Relaxed structures from a DFT study of one CO2 molecule in organosilicate glass (SiCOH) with CH2 as a quarter of its bridges (modelled as Si32C16O48H32)

They can include metastable forms, forms that only their symmetry keeps from distorting, and reference structures, such as a clean host or a free molecule. Many lattices were held, and may come from another functional. Learned potentials proposed many of the starting structures, and made any amorphous part.

A cell of the film with one added CO2 (17 C, 32 H, 50 O and 32 Si atoms), relaxed in r2SCAN+rVV10:
131
Lattice="11.8382 0.1619 0.2626 0.1612 11.999 0.07 0.2624 0.0721 12.0268" pbc="T T T"
C 9.447 9.136 0.27
O 8.104 4.078 0.476
O 4.821 1.446 0.812
H 9.875 10.025 0.755
H 1.33 0.905 0.868
O 8.37 6.619 0.949
O 2.401 9.804 0.97
H 7.445 11.522 1.042
H 4.133 3.859 1.376
Si 8.55 8.12 1.578
Si 5.911 9.695 1.552
O 10.354 2.126 1.717
H 7.31 2.488 1.737
Si 8.077 5.187 1.665
C 6.706 11.341 1.833
O 7.054 8.625 1.974
Si 5.622 0.894 2.134
C 10.168 1.04 2.103
H 1.127 4.881 2.138
O 6.621 5.124 2.372
C 4.095 4.059 2.454
H 10.316 4.809 2.484
H 2.486 7.368 2.477
O 4.599 9.513 2.486
Si 2.98 9.668 2.473
C 6.709 2.285 2.631
H 3.927 5.146 2.554
O 10.14 11.953 2.566
H 7.303 11.16 2.744
H 0.261 3.481 2.782
O 2.328 1.706 2.88
H 10.567 8.332 2.947
C 1.047 4.211 3.004
C 9.353 4.974 2.988
Si 5.834 3.869 3.126
H 1.107 8.292 3.055
C 9.526 8.054 3.17
C 2.195 8.177 3.164
O 2.561 11.045 3.226
Si 2.636 3.283 3.268
O 4.603 0.55 3.378
H 7.399 1.988 3.427
H 9.165 4.071 3.584
Si 3.006 0.446 3.687
H 9.144 8.846 3.83
Si 9.653 6.443 4.11
Si 0.634 5.173 4.518
O 11.208 6.336 4.614
O 3.013 3.29 4.865
O 1.923 6.065 4.928
Si 2.476 7.583 4.868
C 6.033 4.11 4.977
H 7.002 4.633 5.049
H 6.92 0.77 5.111
H 5.28 4.84 5.316
O 4.051 7.546 5.272
C 2.635 0.586 5.473
O 8.704 6.406 5.45
H 1.554 0.43 5.589
H 8.258 1.808 5.626
O 0.327 4.14 5.74
C 7.297 1.377 5.946
O 1.696 8.536 5.915
H 8.977 10.693 5.854
Si 3.114 2.238 6.106
O 6.509 7.622 6.144
H 3.288 11.773 6.081
Si 6.128 2.782 6.286
Si 4.98 7.966 6.516
O 4.637 2.221 6.653
Si 7.902 7.025 6.714
O 4.791 9.54 6.834
C 9.145 10.994 6.9
H 10.034 11.647 6.871
O 2.104 2.818 7.245
Si 0.977 3.979 7.21
O 11.174 9.034 7.247
Si 7.607 0.162 7.314
Si 0.92 8.912 7.27
O 8.715 8.221 7.42
O 6.73 3.441 7.653
O 1.665 5.371 7.685
O 1.332 10.435 7.667
O 6.343 11.431 7.656
O 7.591 5.911 7.848
O 4.54 7.171 7.848
Si 9.698 9.457 7.778
Si 5.079 10.551 8.071
O 3.742 11.422 8.321
O 1.308 7.855 8.445
O 11.619 3.796 8.508
Si 6.883 4.685 8.644
O 8.053 0.877 8.718
Si 2.208 11.156 8.837
Si 1.59 6.342 8.987
O 1.465 0.627 9.167
O 5.403 5.1 9.181
Si 4.578 6.482 9.306
H 3.889 2.249 9.421
O 9.828 9.644 9.398
O 5.389 9.761 9.435
O 3.035 6.272 9.753
O 7.765 4.257 9.919
Si 11.651 4.089 10.114
H 11.186 6.455 10.206
H 2.8 9.179 10.17
Si 7.682 0.718 10.28
C 2.156 10.056 10.299
C 12.105 5.876 10.388
O 5.334 7.385 10.417
O 7.615 8.773 10.399
H 1.128 9.687 10.414
O 6.085 0.739 10.496
Si 1.798 1.575 10.488
C 3.576 2.144 10.469
O 0.883 2.918 10.516
Si 6.012 8.839 10.595
O 10.207 3.757 10.72
Si 8.885 9.742 10.724
H 3.626 3.148 10.909
O 8.417 11.299 10.905
Si 8.659 3.535 11.048
O 8.347 1.939 11.113
H 0.546 5.885 11.173
Si 4.718 0.996 11.338
O 4.153 11.557 11.602
Si 2.641 10.969 11.801
H 0.34 0.204 11.881
C 1.404 0.469 11.94
H 10.569 8.573 12.029
O 5.719 9.42 12.058

A cell of the film with one added CO2 (17 C, 32 H, 50 O and 32 Si atoms), relaxed in r2SCAN+rVV10:
131
Lattice="11.8382 0.1619 0.2626 0.1612 11.999 0.07 0.2624 0.0721 12.0268" pbc="T T T"
C 9.448 9.104 0.271
O 8.048 4.043 0.511
H 9.89 9.987 0.753
O 4.847 1.416 0.876
H 1.4 0.949 0.954
O 8.348 6.587 0.963
O 2.41 9.828 1.047
H 7.464 11.519 1.122
H 4.136 3.854 1.46
Si 8.552 8.089 1.583
Si 5.925 9.684 1.599
Si 8.062 5.16 1.694
H 7.304 2.478 1.798
C 6.722 11.325 1.907
O 7.069 8.608 2.004
Si 5.636 0.879 2.211
H 1.111 4.862 2.215
C 4.1 4.057 2.538
H 10.335 4.821 2.457
O 6.633 5.111 2.452
O 4.616 9.491 2.535
Si 2.999 9.666 2.543
H 3.94 5.145 2.636
H 2.489 7.361 2.554
C 6.715 2.276 2.701
H 7.309 11.129 2.821
H 0.263 3.459 2.882
H 10.599 8.24 2.912
O 2.352 1.703 2.956
C 9.376 4.943 2.979
C 1.044 4.199 3.088
H 1.117 8.303 3.125
Si 5.84 3.854 3.204
C 9.552 8.011 3.159
C 2.204 8.178 3.234
O 2.595 11.032 3.317
Si 2.64 3.281 3.35
O 4.619 0.542 3.459
H 7.42 1.984 3.483
H 9.222 4.027 3.565
Si 3.021 0.443 3.77
H 9.217 8.824 3.818
Si 9.645 6.408 4.115
Si 0.617 5.169 4.594
O 11.181 6.314 4.669
Si 2.478 7.586 4.942
O 3 3.299 4.95
O 1.886 6.084 5.012
H 6.888 0.76 5.127
C 6.036 4.084 5.059
H 7.015 4.587 5.134
O 4.057 7.501 5.33
H 5.295 4.827 5.398
O 8.653 6.374 5.424
C 2.611 0.591 5.547
H 1.525 0.446 5.63
H 8.234 1.772 5.673
O 0.302 4.146 5.824
H 8.531 10.372 5.92
C 7.27 1.338 5.979
O 1.736 8.567 5.996
Si 3.088 2.237 6.186
O 6.533 7.676 6.197
H 3.242 11.776 6.172
Si 6.11 2.742 6.355
H 9.836 11.402 6.456
Si 4.986 7.943 6.568
O 4.613 2.202 6.726
Si 7.898 6.976 6.724
C 8.976 10.824 6.822
O 4.736 9.506 6.888
O 2.084 2.827 7.326
Si 0.956 3.985 7.29
Si 0.925 8.941 7.333
O 11.186 9.074 7.271
O 10.999 1.121 7.422
Si 7.725 12.092 7.386
O 8.8 8.071 7.485
O 6.712 3.361 7.744
O 6.292 11.401 7.685
O 1.639 5.383 7.756
O 7.532 5.84 7.811
Si 9.679 9.397 7.783
O 1.309 10.465 7.762
O 4.586 7.125 7.898
Si 5.049 10.512 8.121
O 3.735 11.399 8.384
O 1.297 7.874 8.508
C 10.847 0.969 8.571
O 11.607 3.809 8.608
O 8.042 0.791 8.718
Si 6.871 4.645 8.683
Si 2.215 11.169 8.926
Si 1.585 6.361 9.051
O 1.551 0.671 9.244
O 5.405 5.065 9.256
Si 4.59 6.456 9.365
O 9.797 9.659 9.394
H 3.914 2.324 9.521
O 5.369 9.72 9.479
O 10.678 0.802 9.715
O 3.039 6.279 9.799
O 7.817 4.288 9.934
Si 11.66 4.115 10.214
Si 7.678 0.692 10.293
H 11.185 6.48 10.285
H 2.746 9.188 10.271
O 7.61 8.752 10.419
C 2.123 10.08 10.39
O 6.082 0.732 10.52
C 12.107 5.906 10.469
O 5.339 7.357 10.483
H 1.085 9.739 10.501
Si 1.838 1.614 10.581
C 3.609 2.186 10.568
O 0.914 2.954 10.593
Si 6.01 8.817 10.642
Si 8.873 9.733 10.737
O 10.224 3.773 10.839
O 8.389 11.278 10.95
H 3.672 3.171 11.046
O 8.333 1.942 11.087
Si 8.657 3.531 11.08
H 0.554 5.927 11.25
Si 4.737 0.995 11.395
O 4.152 11.562 11.636
Si 2.636 10.997 11.881
H 0.358 0.291 12.014
C 1.433 0.516 12.033
H 10.562 8.536 12.019
O 5.734 9.42 12.101

A cell of the film with one added CO2 (17 C, 32 H, 50 O and 32 Si atoms), relaxed in r2SCAN+rVV10:
131
Lattice="11.8382 0.1619 0.2626 0.1612 11.999 0.07 0.2624 0.0721 12.0268" pbc="T T T"
C 1.39 0.486 0.047
H 0.376 0.316 0.404
O 8.026 4.067 0.403
O 4.849 1.412 0.74
H 9.824 10.035 0.7
H 1.902 1.014 0.863
O 8.34 6.605 0.867
O 9.779 0.86 1.045
O 2.531 9.814 0.961
H 7.44 11.508 0.986
H 4.11 3.829 1.37
Si 8.564 8.099 1.499
Si 5.94 9.667 1.55
Si 8.046 5.176 1.594
H 7.318 2.481 1.693
C 6.721 11.326 1.792
O 7.1 8.617 1.977
Si 5.637 0.882 2.081
H 1.107 4.857 2.148
O 6.612 5.119 2.343
C 4.088 4.046 2.445
H 10.316 4.814 2.369
H 3.927 5.135 2.53
H 2.468 7.363 2.475
O 4.655 9.479 2.523
Si 3.039 9.657 2.486
C 6.712 2.278 2.582
H 10.674 8.122 2.716
H 7.336 11.165 2.694
H 0.261 3.446 2.803
O 2.343 1.699 2.905
C 9.354 4.949 2.886
C 1.038 4.19 3.017
C 9.626 7.994 3.028
H 1.117 8.341 3.039
Si 5.836 3.852 3.096
C 2.199 8.184 3.157
O 2.607 11.025 3.243
O 4.624 0.548 3.334
Si 2.637 3.279 3.282
H 7.405 1.97 3.371
H 9.187 4.033 3.468
Si 3.038 0.437 3.69
H 9.402 8.853 3.677
Si 9.643 6.414 4.021
Si 0.609 5.151 4.527
O 11.16 6.279 4.616
O 3.012 3.301 4.878
C 6.045 4.083 4.947
O 1.875 6.079 4.929
Si 2.457 7.585 4.865
H 6.804 0.726 5.048
H 7.024 4.588 5.016
H 5.307 4.827 5.29
O 8.626 6.439 5.308
O 4.034 7.522 5.261
C 2.668 0.58 5.476
H 8.198 1.707 5.516
H 1.588 0.405 5.576
O 0.313 4.118 5.753
H 8.844 10.558 5.757
C 7.236 1.31 5.873
O 1.707 8.556 5.92
Si 3.114 2.238 6.112
O 6.498 7.71 6.11
H 3.325 11.777 6.096
Si 6.127 2.751 6.254
Si 4.957 7.976 6.498
Si 7.879 7.033 6.617
O 4.634 2.23 6.662
H 9.96 11.571 6.651
O 4.705 9.536 6.835
C 9.082 10.914 6.771
Si 0.968 3.963 7.22
O 11.187 9.048 7.234
O 2.099 2.806 7.252
Si 0.929 8.926 7.277
Si 7.736 12.092 7.297
O 8.761 8.151 7.364
O 6.766 3.388 7.617
O 1.646 5.366 7.676
O 7.545 5.885 7.704
Si 9.685 9.435 7.71
O 1.329 10.447 7.693
O 6.326 11.367 7.657
O 4.562 7.153 7.826
Si 5.036 10.527 8.081
O 3.724 11.428 8.348
O 1.311 7.855 8.445
O 11.627 3.776 8.537
O 8.087 0.818 8.604
Si 6.887 4.676 8.557
Si 2.19 11.174 8.873
Si 1.589 6.336 8.978
O 5.409 5.067 9.118
O 1.474 0.649 9.221
Si 4.587 6.449 9.275
O 9.765 9.681 9.324
H 3.875 2.345 9.403
O 5.328 9.71 9.435
O 3.043 6.246 9.725
O 7.819 4.332 9.823
Si 11.656 4.081 10.14
Si 7.65 0.728 10.151
H 11.189 6.446 10.206
H 2.685 9.168 10.211
O 6.059 0.823 10.328
O 7.585 8.756 10.341
C 2.108 10.09 10.344
C 3.581 2.197 10.45
C 12.111 5.873 10.392
O 5.338 7.331 10.407
Si 1.824 1.598 10.531
H 1.059 9.801 10.495
O 0.857 2.907 10.586
Si 5.987 8.799 10.584
O 10.207 3.755 10.75
Si 8.828 9.76 10.65
O 8.301 11.301 10.844
O 10.742 0.431 10.898
H 3.642 3.177 10.94
O 8.303 1.968 10.968
Si 8.634 3.561 10.971
Si 4.738 1.015 11.249
H 0.555 5.896 11.174
O 4.239 11.536 11.46
Si 2.736 10.988 11.803
H 10.553 8.624 11.923
C 10.376 0.698 11.975
O 5.729 9.357 12.066
C 9.676 9.225 12.214

A cell of the film with one added CO2 (17 C, 32 H, 50 O and 32 Si atoms), relaxed in r2SCAN+rVV10:
131
Lattice="12.4767 0.0585 -0.1955 0.0595 11.8126 0.023 -0.1961 0.0232 11.8297" pbc="T T T"
Si 1.946 10.897 0.06
H 2.282 3.841 0.161
C 2.324 2.777 0.426
C 10.294 0.247 0.508
H 7.671 8.532 0.492
H 1.28 2.473 0.597
O 0.479 11.211 0.612
Si 6.716 6.272 0.677
H 9.398 11.562 0.745
H 10.159 1.301 0.784
H 8.902 7.344 0.911
H 7.43 3.919 0.951
H 2.461 5.891 1.011
O 5.182 6.751 1.092
C 7.873 7.664 1.137
O 2.942 10.72 1.321
O 5.336 11.783 1.253
Si 11.745 11.299 1.489
C 7.164 4.732 1.639
O 4.735 3.261 1.908
O 11.405 9.748 1.916
Si 3.219 2.686 2.046
H 11.956 5.096 1.99
C 2.516 6.256 2.043
H 1.948 7.197 2.067
Si 4.027 11.544 2.188
H 8.045 4.927 2.264
Si 4.284 6.641 2.459
O 3.318 1.151 2.603
Si 5.813 4.163 2.743
H 11.733 1.438 2.95
Si 7.857 8.258 2.892
C 12.229 0.459 2.956
H 0.826 0.603 3.033
C 12.341 4.981 3.012
O 2.37 3.567 3.114
O 9.262 8.984 3.241
O 6.645 9.313 3.159
H 12.119 3.946 3.318
Si 1.736 5.079 3.25
O 4.981 5.443 3.34
O 4.343 8.017 3.325
Si 10.87 9.08 3.299
O 11.546 7.63 3.522
O 4.421 10.674 3.476
Si 5.177 9.292 3.853
O 6.441 3.298 3.956
O 7.637 7.053 3.976
H 9.046 1.984 4.083
Si 11.458 6.129 4.178
O 9.861 5.75 4.33
O 11.281 10.055 4.513
H 9.785 3.474 4.644
O 2.156 5.652 4.717
Si 12.027 11.503 4.652
C 9.12 2.661 4.951
Si 8.544 6.319 5.114
Si 7.412 3.34 5.263
O 10.991 0.658 5.488
O 5.265 9.246 5.473
H 1.553 10.201 5.508
H 1.784 0.131 5.624
C 1.102 11.153 5.815
C 7.526 5.039 5.95
C 12.183 6.017 5.89
H 6.514 5.455 6.042
Si 9.869 1.541 6.225
Si 1.513 5.538 6.21
O 6.661 2.364 6.345
O 9.058 7.362 6.262
O 6.231 11.572 6.289
H 1.388 3.056 6.396
H 11.58 5.286 6.447
H 12.001 6.984 6.378
O 8.626 0.617 6.746
H 2.999 3.71 6.657
Si 6.045 10.008 6.663
C 1.937 3.857 6.912
O 7.51 9.357 6.856
Si 7.045 0.932 6.96
H 7.927 4.943 6.97
O 2.257 6.656 7.135
H 5 6.929 7.262
O 10.602 2.223 7.527
Si 8.455 8.217 7.503
O 11.643 10.483 7.588
Si 0.634 11.138 7.584
O 0.445 0.88 8.035
H 5.055 5.321 7.967
O 5.21 9.88 8.057
C 4.869 6.379 8.21
O 9.685 8.852 8.324
Si 11.862 1.953 8.527
O 7.566 7.287 8.494
O 1.671 10.313 8.528
O 6.722 0.983 8.551
Si 3.059 6.602 8.563
H -0.085 7.475 8.606
Si 1.719 3.702 8.742
O 10.162 5.385 8.697
Si 11.07 9.538 8.789
O 0.129 3.315 9.012
O 2.821 8.052 9.262
O 2.603 2.49 9.399
Si 6.207 6.955 9.368
C -0.099 8.237 9.397
Si 1.574 9.041 9.542
C 2.23 5.283 9.6
Si 5.73 9.857 9.601
O 7.267 10.435 9.623
O 9.015 0.589 9.738
Si 7.474 0.224 9.764
C 10.597 5.342 9.78
O 11.423 1.318 9.959
H 1.342 5.765 10.035
O 5.747 8.342 10.123
O 10.834 10.492 10.092
H 12.149 7.795 10.152
H 2.887 5.039 10.446
Si 10.382 0.194 10.518
H 5.923 4.885 10.642
H 7.601 5.352 10.561
O 4.892 10.822 10.604
C 6.59 5.758 10.714
O 2.111 0.334 10.905
Si 2.791 1.805 10.851
O 11.015 5.316 10.873
O 4.389 1.588 11.057
O 1.75 9.547 11.069
O 6.815 0.662 11.183
Si 5.264 0.309 11.488

A cell of the film with one added CO2 (17 C, 32 H, 50 O and 32 Si atoms), relaxed in r2SCAN+rVV10:
131
Lattice="12.4767 0.0585 -0.1955 0.0595 11.8126 0.023 -0.1961 0.0232 11.8297" pbc="T T T"
Si 1.942 10.874 0.085
H 2.28 3.809 0.191
C 10.291 0.224 0.536
C 2.325 2.746 0.454
H 7.68 8.5 0.515
H 1.282 2.438 0.626
O 0.478 11.196 0.638
Si 6.721 6.242 0.704
H 10.161 1.281 0.806
H 9.394 11.544 0.777
H 8.908 7.309 0.941
H 7.436 3.889 0.976
H 2.462 5.856 1.036
O 5.186 6.72 1.119
C 7.879 7.633 1.163
O 2.939 10.695 1.344
O 5.335 11.752 1.277
Si 11.742 11.278 1.515
C 7.169 4.701 1.665
O 4.738 3.229 1.931
O 11.403 9.725 1.937
H 11.956 5.047 2.025
Si 3.222 2.655 2.073
C 2.519 6.223 2.068
H 1.951 7.164 2.09
Si 4.026 11.514 2.213
H 8.048 4.896 2.292
Si 4.286 6.608 2.485
O 3.32 1.121 2.632
Si 5.817 4.13 2.767
Si 7.859 8.229 2.917
C 12.226 0.432 2.985
H 11.728 1.411 2.983
C 12.346 4.947 3.047
H 0.822 0.578 3.062
O 2.375 3.536 3.142
O 6.643 9.279 3.184
Si 1.741 5.048 3.279
O 9.26 8.963 3.265
Si 10.868 9.053 3.317
H 12.129 3.915 3.367
O 4.983 5.41 3.365
O 4.342 7.982 3.352
O 11.538 7.597 3.525
O 4.418 10.64 3.498
Si 5.176 9.259 3.877
O 6.444 3.264 3.98
O 7.645 7.023 4
H 9.049 1.955 4.109
Si 11.46 6.104 4.201
O 9.867 5.716 4.362
O 11.289 10.019 4.536
H 9.788 3.444 4.676
O 2.163 5.624 4.744
Si 12.027 11.47 4.679
C 9.122 2.63 4.979
Si 8.548 6.287 5.141
Si 7.413 3.308 5.288
O 10.988 0.622 5.517
O 5.263 9.216 5.498
H 1.555 10.174 5.537
H 1.781 0.104 5.652
C 1.101 11.124 5.843
C 12.193 6.031 5.911
C 7.526 5.009 5.974
H 6.514 5.425 6.064
Si 1.515 5.521 6.236
Si 9.868 1.508 6.253
O 9.061 7.331 6.288
O 6.23 11.54 6.318
O 6.661 2.333 6.368
H 1.359 3.041 6.426
H 12.048 7.025 6.358
H 11.575 5.344 6.505
H 2.978 3.676 6.676
Si 6.043 9.975 6.689
O 8.624 0.586 6.774
C 1.919 3.835 6.938
O 7.508 9.324 6.88
Si 7.043 0.902 6.986
H 7.925 4.912 6.995
O 2.269 6.631 7.161
H 5 6.897 7.294
Si 8.456 8.187 7.528
O 10.601 2.191 7.555
O 11.641 10.458 7.619
Si 0.633 11.111 7.613
H 5.055 5.291 8
O 0.447 0.854 8.063
O 5.21 9.846 8.083
C 4.871 6.349 8.242
O 9.684 8.823 8.349
O 7.569 7.255 8.52
O 6.72 0.957 8.577
Si 11.86 1.923 8.557
Si 3.061 6.575 8.594
H -0.091 7.446 8.634
O 1.67 10.283 8.554
O 10.136 5.344 8.687
Si 1.711 3.678 8.77
Si 11.068 9.511 8.818
O 0.123 3.287 9.046
O 2.822 8.025 9.294
O 2.601 2.47 9.426
Si 6.212 6.925 9.396
C -0.101 8.208 9.424
C 2.222 5.26 9.627
Si 1.572 9.012 9.57
Si 5.731 9.826 9.626
O 7.267 10.407 9.645
Si 7.473 0.195 9.789
O 9.013 0.561 9.763
C 10.518 5.311 9.79
O 11.423 1.286 9.987
H 1.33 5.747 10.051
O 10.829 10.461 10.123
H 12.147 7.767 10.179
O 5.752 8.312 10.151
Si 10.379 0.164 10.546
H 2.869 5.018 10.48
H 7.607 5.323 10.591
O 4.892 10.791 10.629
H 5.929 4.853 10.668
C 6.595 5.727 10.742
O 2.111 0.307 10.925
Si 2.791 1.778 10.874
O 10.883 5.293 10.901
O 4.389 1.558 11.079
O 1.741 9.522 11.096
O 6.815 0.632 11.209
Si 5.263 0.279 11.512

A cell of the film with one added CO2 (17 C, 32 H, 50 O and 32 Si atoms), relaxed in r2SCAN+rVV10:
131
Lattice="12.4767 0.0585 -0.1955 0.0595 11.8126 0.023 -0.1961 0.0232 11.8297" pbc="T T T"
Si 1.96 10.903 0.055
H 2.277 3.833 0.156
C 2.327 2.77 0.423
C 10.311 0.248 0.513
H 7.642 8.555 0.494
H 1.285 2.456 0.59
O 0.502 11.222 0.628
Si 6.716 6.29 0.708
H 10.186 1.308 0.771
H 9.412 11.573 0.762
H 8.891 7.386 0.91
H 7.47 3.948 0.981
H 2.473 5.889 1.028
O 5.179 6.754 1.119
C 7.861 7.697 1.147
O 2.971 10.727 1.304
O 5.367 11.779 1.28
Si 11.761 11.307 1.498
C 7.174 4.751 1.667
O 4.733 3.273 1.899
O 11.427 9.755 1.928
Si 3.221 2.687 2.043
H 11.947 5.083 2.016
C 2.52 6.252 2.062
H 1.955 7.195 2.083
Si 4.041 11.545 2.195
H 8.04 4.955 2.311
Si 4.286 6.633 2.488
O 3.329 1.153 2.601
Si 5.816 4.153 2.749
Si 7.857 8.297 2.896
C 12.228 0.471 2.969
H 11.72 1.444 2.96
C 12.341 4.982 3.037
H 0.823 0.628 3.054
O 2.367 3.562 3.113
O 9.255 9.039 3.233
O 6.633 9.332 3.181
Si 1.737 5.074 3.264
Si 10.865 9.097 3.304
H 12.119 3.951 3.355
O 4.987 5.431 3.363
O 4.344 8.007 3.356
O 11.51 7.632 3.526
O 4.401 10.669 3.488
O 6.443 3.255 3.94
Si 5.167 9.294 3.873
O 7.663 7.083 3.97
H 9.061 1.994 4.119
Si 11.451 6.135 4.195
O 9.861 5.727 4.351
O 11.279 10.062 4.526
H 9.778 3.492 4.681
O 2.162 5.645 4.729
Si 12.027 11.51 4.664
C 9.12 2.673 4.987
Si 8.533 6.31 5.108
Si 7.394 3.329 5.265
O 10.995 0.666 5.505
O 5.252 9.248 5.493
H 1.538 10.18 5.497
H 1.798 0.104 5.619
C 1.105 11.137 5.813
C 7.445 5.056 5.892
H 6.427 5.467 5.857
C 12.199 6.068 5.902
Si 1.523 5.543 6.224
Si 9.879 1.549 6.255
O 6.645 2.349 6.343
H 12.072 7.07 6.336
O 9.062 7.32 6.279
O 6.256 11.559 6.29
H 1.367 3.061 6.414
H 11.579 5.395 6.513
H 2.986 3.702 6.648
Si 6.054 10.001 6.675
O 8.636 0.63 6.781
C 1.929 3.857 6.921
H 7.732 5.003 6.949
O 7.511 9.328 6.852
Si 7.047 0.929 6.973
O 2.291 6.647 7.145
H 5.034 6.904 7.29
Si 8.464 8.2 7.505
O 10.633 2.217 7.557
O 11.655 10.504 7.617
Si 0.656 11.131 7.586
O 0.492 0.881 8.018
H 5.081 5.303 8.005
O 5.235 9.887 8.078
C 4.894 6.362 8.241
O 9.702 8.846 8.298
Si 11.907 1.929 8.543
O 7.591 7.271 8.512
O 1.693 10.298 8.521
O 6.711 0.952 8.561
Si 3.081 6.593 8.58
H -0.076 7.481 8.592
O 8.153 3.559 8.73
Si 1.741 3.695 8.755
Si 11.077 9.532 8.794
O 0.165 3.286 9.047
O 2.837 8.044 9.277
O 2.652 2.494 9.399
Si 6.231 6.949 9.391
C -0.087 8.234 9.391
Si 1.586 9.033 9.544
C 8.954 3.625 9.578
C 2.244 5.279 9.612
Si 5.758 9.856 9.619
O 7.3 10.428 9.647
Si 7.488 0.221 9.776
O 9.026 0.619 9.753
O 11.473 1.245 9.95
H 1.345 5.76 10.025
H 12.151 7.774 10.133
O 5.771 8.341 10.135
O 10.795 10.458 10.108
O 9.738 3.719 10.439
Si 10.392 0.173 10.525
H 2.889 5.044 10.468
H 6.093 4.837 10.647
O 4.922 10.817 10.628
H 7.708 5.518 10.654
C 6.646 5.782 10.751
O 2.121 0.334 10.89
Si 2.811 1.802 10.851
O 4.404 1.578 11.086
O 1.749 9.55 11.069
O 6.836 0.668 11.197
Si 5.288 0.305 11.513

A cell of the film with one added CO2 (17 C, 32 H, 50 O and 32 Si atoms), relaxed in r2SCAN+rVV10:
131
Lattice="12.4767 0.0585 -0.1955 0.0595 11.8126 0.023 -0.1961 0.0232 11.8297" pbc="T T T"
Si 1.961 10.897 0.039
H 2.326 3.84 0.147
C 2.356 2.777 0.414
C 10.303 0.193 0.5
H 7.664 8.544 0.484
H 1.309 2.483 0.58
O 0.517 11.227 0.638
Si 6.712 6.283 0.681
H 9.428 11.464 0.717
H 10.113 1.237 0.777
H 8.899 7.356 0.892
H 7.438 3.944 0.965
H 2.464 5.884 1.013
O 5.178 6.759 1.106
C 7.872 7.677 1.127
O 2.988 10.705 1.273
O 5.369 11.784 1.269
Si 11.764 11.291 1.491
C 7.167 4.754 1.649
O 7.837 1.648 1.893
O 4.758 3.239 1.938
O 11.442 9.737 1.922
Si 3.233 2.677 2.043
H 11.941 5.073 2.013
C 2.514 6.247 2.047
H 1.946 7.188 2.07
Si 4.036 11.532 2.177
H 8.047 4.951 2.276
Si 4.28 6.637 2.471
O 3.316 1.136 2.585
C 7.516 0.975 2.793
Si 5.828 4.169 2.755
H 11.672 1.432 2.944
Si 7.858 8.27 2.88
C 12.203 0.471 2.959
H 0.794 0.653 3.046
C 12.337 4.973 3.032
O 2.369 3.555 3.103
O 6.624 9.296 3.14
O 9.259 9.014 3.217
Si 1.736 5.067 3.252
O 4.327 8.007 3.347
Si 10.87 9.085 3.297
H 12.115 3.942 3.353
O 4.978 5.438 3.351
O 11.528 7.627 3.523
O 4.404 10.662 3.47
O 7.237 0.311 3.712
Si 5.168 9.286 3.855
O 6.473 3.311 3.971
O 7.654 7.072 3.974
H 9.251 2.235 4.084
Si 11.456 6.132 4.192
O 9.861 5.756 4.358
O 11.275 10.057 4.515
O 2.161 5.638 4.717
Si 12.013 11.509 4.654
H 9.817 3.632 4.946
C 9.169 2.756 5.048
Si 8.54 6.339 5.125
Si 7.42 3.367 5.299
O 10.971 0.66 5.488
O 5.262 9.258 5.473
H 1.551 10.218 5.483
H 1.773 0.149 5.609
C 1.097 11.165 5.802
C 12.199 6.049 5.898
C 7.49 5.079 5.958
H 6.474 5.494 5.997
Si 1.523 5.535 6.213
Si 9.867 1.537 6.258
H 12.061 7.044 6.343
O 9.06 7.374 6.276
O 6.662 2.378 6.361
H 1.369 3.055 6.4
O 6.188 11.583 6.353
H 11.584 5.363 6.498
H 2.989 3.693 6.643
O 8.613 0.613 6.742
Si 6.024 10.01 6.681
C 1.931 3.849 6.91
O 7.493 9.361 6.862
Si 7.036 0.941 6.974
H 7.847 5.009 6.996
O 2.283 6.646 7.132
H 5.017 6.923 7.267
Si 8.45 8.236 7.513
O 10.608 2.192 7.567
O 11.653 10.477 7.575
Si 0.645 11.132 7.575
O 0.46 0.867 8.045
H 5.072 5.314 7.97
O 5.182 9.846 8.068
C 4.887 6.371 8.213
O 9.682 8.877 8.321
O 7.579 7.29 8.507
O 1.686 10.292 8.5
O 6.747 1.009 8.572
Si 11.88 1.935 8.554
Si 3.077 6.593 8.564
H -0.067 7.464 8.557
Si 1.734 3.691 8.743
Si 11.089 9.525 8.774
O 0.155 3.29 9.032
O 2.835 8.041 9.267
O 2.645 2.491 9.389
Si 6.219 6.947 9.377
C -0.086 8.214 9.358
Si 1.579 9.026 9.523
C 2.244 5.275 9.597
Si 5.719 9.839 9.605
O 7.254 10.42 9.592
O 9.04 0.528 9.726
Si 7.491 0.201 9.757
O 11.446 1.292 9.982
H 1.349 5.758 10.016
H 12.15 7.752 10.098
O 5.751 8.328 10.137
O 10.889 10.462 10.094
H 2.894 5.039 10.449
Si 10.407 0.156 10.518
H 7.61 5.353 10.585
O 4.894 10.8 10.624
H 5.932 4.876 10.651
C 6.595 5.752 10.724
Si 2.818 1.799 10.839
O 2.12 0.336 10.882
O 1.728 9.549 11.047
O 4.413 1.569 11.063
O 6.838 0.619 11.182
Si 5.286 0.29 11.493
